Relaxed surfaces of RuRhTi2 (Fm-3m)

Miller indices refer to the conventional cell with roughly a = 6.1 Å. A slab's termination, or an adsorbate's site, needn't be the most stable one. Unless it was free, the lattice is the bulk crystal's, which may come from another functional.

A (110) slab (7 Rh, 7 Ru and 14 Ti atoms), relaxed in PBEsol:
28
Lattice="4.3211 0 0 0 6.1109 0 0 0 27.6632" pbc="T T F"
Ti 2.161 1.511 7.257
Ti 2.161 4.6 7.257
Ru 0 0 7.522
Rh 0 3.055 7.495
Rh 2.161 0 9.522
Ti 0 1.523 9.459
Ru 2.161 3.055 9.51
Ti 0 4.588 9.459
Ru 0 0 11.686
Ti 2.161 1.525 11.666
Rh 0 3.055 11.674
Ti 2.161 4.586 11.666
Rh 2.161 0 13.832
Ti 0 1.529 13.832
Ru 2.161 3.055 13.832
Ti 0 4.582 13.832
Ru 0 0 15.977
Ti 2.161 1.525 15.998
Rh 0 3.055 15.989
Ti 2.161 4.586 15.998
Rh 2.161 0 18.141
Ti 0 1.523 18.205
Ru 2.161 3.055 18.153
Ti 0 4.588 18.205
Ru 0 0 20.142
Rh 0 3.055 20.169
Ti 2.161 1.511 20.406
Ti 2.161 4.6 20.406

A (111) slab (8 Rh, 8 Ru and 16 Ti atoms), relaxed in PBEsol:
32
Lattice="4.3211 0 0 0 7.4843 0 0 0 28.8126" pbc="T T F"
Rh 0 2.442 7.738
Ti 2.161 1.204 8.247
Ti 0 5.042 8.277
Ru 2.161 3.817 9.144
Ru 0 7.414 9.197
Ti 2.161 6.229 9.866
Ti 0 2.492 10.012
Rh 2.161 1.252 10.872
Rh 0 4.982 10.884
Ti 2.161 3.758 11.738
Ti 0 7.471 11.756
Ru 2.161 6.236 12.639
Ru 0 2.495 12.671
Ti 2.161 1.244 13.527
Ti 0 4.994 13.531
Rh 0 -0.001 14.41
Rh 2.161 3.743 14.402
Ti 0 2.498 15.286
Ti 2.161 6.232 15.281
Ru 2.161 1.247 16.141
Ru 0 4.99 16.174
Ti 2.161 3.756 17.056
Ti 0 7.468 17.075
Rh 0 2.491 17.941
Rh 2.161 6.245 17.929
Ti 2.161 1.25 18.801
Ti 0 4.998 18.947
Ru 2.161 3.812 19.616
Ru 0 7.41 19.669
Ti 2.161 6.185 20.536
Ti 0 2.538 20.565
Rh 2.161 1.3 21.075

A (211) slab (9 Rh, 9 Ru and 18 Ti atoms), relaxed in PBEsol:
36
Lattice="4.3211 0 0 0 10.5844 0 0 0 24.6791" pbc="T T F"
Ti 2.161 0.98 7.425
Ti 2.161 6.246 7.44
Ru 2.161 3.545 7.602
Rh 2.161 8.872 7.581
Ti 0 2.741 8.496
Ti 0 8.052 8.48
Ru 0 0.164 8.641
Rh 0 5.466 8.584
Ti 2.161 4.41 9.802
Ru 2.161 7.051 9.846
Ti 2.161 9.73 9.819
Rh 2.161 1.772 9.879
Ti 0 0.899 11.08
Ru 0 3.532 11.101
Ti 0 6.17 11.062
Rh 0 8.809 11.065
Ru 2.161 0 12.34
Rh 2.161 5.292 12.34
Ti 2.161 7.932 12.328
Ti 2.161 2.652 12.351
Rh 0 1.775 13.614
Ti 0 4.414 13.617
Ru 0 7.053 13.578
Ti 0 9.685 13.599
Ru 2.161 3.533 14.833
Rh 2.161 8.812 14.8
Ti 2.161 0.855 14.86
Ti 2.161 6.174 14.877
Ru 0 10.421 16.039
Rh 0 5.119 16.095
Ti 0 2.532 16.199
Ti 0 7.844 16.183
Rh 2.161 1.712 17.099
Ru 2.161 7.04 17.077
Ti 2.161 4.338 17.239
Ti 2.161 9.604 17.254

A (331) slab (16 Rh, 16 Ru and 32 Ti atoms), relaxed in PBEsol:
64
Lattice="8.6421 0 0 2.1605 9.4176 0 0 0 25.9155" pbc="T T F"
Rh 4.323 2.782 7.687
Ti 2.107 1.376 7.793
Ti 6.535 1.367 7.79
Ti 4.326 7.886 8.332
Ti 8.64 7.871 8.337
Ru 2.159 9.386 8.259
Ru 6.486 9.383 8.265
Rh 2.162 6.41 8.893
Rh 6.481 6.422 8.886
Ti 4.317 4.937 8.963
Ti 8.649 4.877 8.969
Ru 2.108 3.423 9.487
Ru 6.536 3.434 9.483
Ti 8.641 2.009 9.711
Ti 4.323 1.961 9.837
Rh 2.161 0.468 10.191
Rh 6.483 0.466 10.19
Ti 2.161 8.405 10.481
Ti 6.482 8.402 10.482
Ru 8.641 6.923 10.85
Ru 4.323 6.939 10.862
Ti 2.158 5.438 11.15
Ti 6.485 5.44 11.149
Rh 4.323 3.991 11.53
Rh 8.641 3.984 11.535
Ti 2.146 2.476 11.9
Ti 6.496 2.485 11.896
Ru 4.324 0.988 12.299
Ru 8.64 0.997 12.266
Ti 4.318 8.922 12.629
Ti 8.645 8.925 12.63
Rh 2.154 7.438 12.952
Rh 6.488 7.432 12.963
Ti 4.324 5.948 13.286
Ti 8.639 5.945 13.286
Ru 2.158 4.464 13.617
Ru 6.484 4.455 13.65
Ti 4.336 2.976 14.016
Ti 8.628 2.967 14.02
Rh 2.159 1.461 14.386
Rh 6.483 1.468 14.381
Ti 4.324 0.014 14.766
Ti 8.639 0.013 14.767
Ru 4.319 7.93 15.054
Ru 8.643 7.947 15.066
Ti 2.16 6.468 15.433
Ti 6.481 6.465 15.434
Rh 4.321 4.984 15.725
Rh 8.641 4.986 15.725
Ti 2.158 3.491 16.079
Ti 6.483 3.443 16.204
Ru 4.373 2.029 16.428
Ru 8.588 2.019 16.433
Ti 6.475 0.575 16.947
Ti 2.165 0.515 16.953
Rh 2.161 8.448 17.029
Rh 6.48 8.46 17.022
Ti 4.316 6.983 17.583
Ti 8.645 6.999 17.579
Ru 2.156 5.487 17.651
Ru 6.484 5.484 17.656
Ti 4.375 4.076 18.122
Ti 8.589 4.085 18.125
Rh 2.159 2.67 18.228
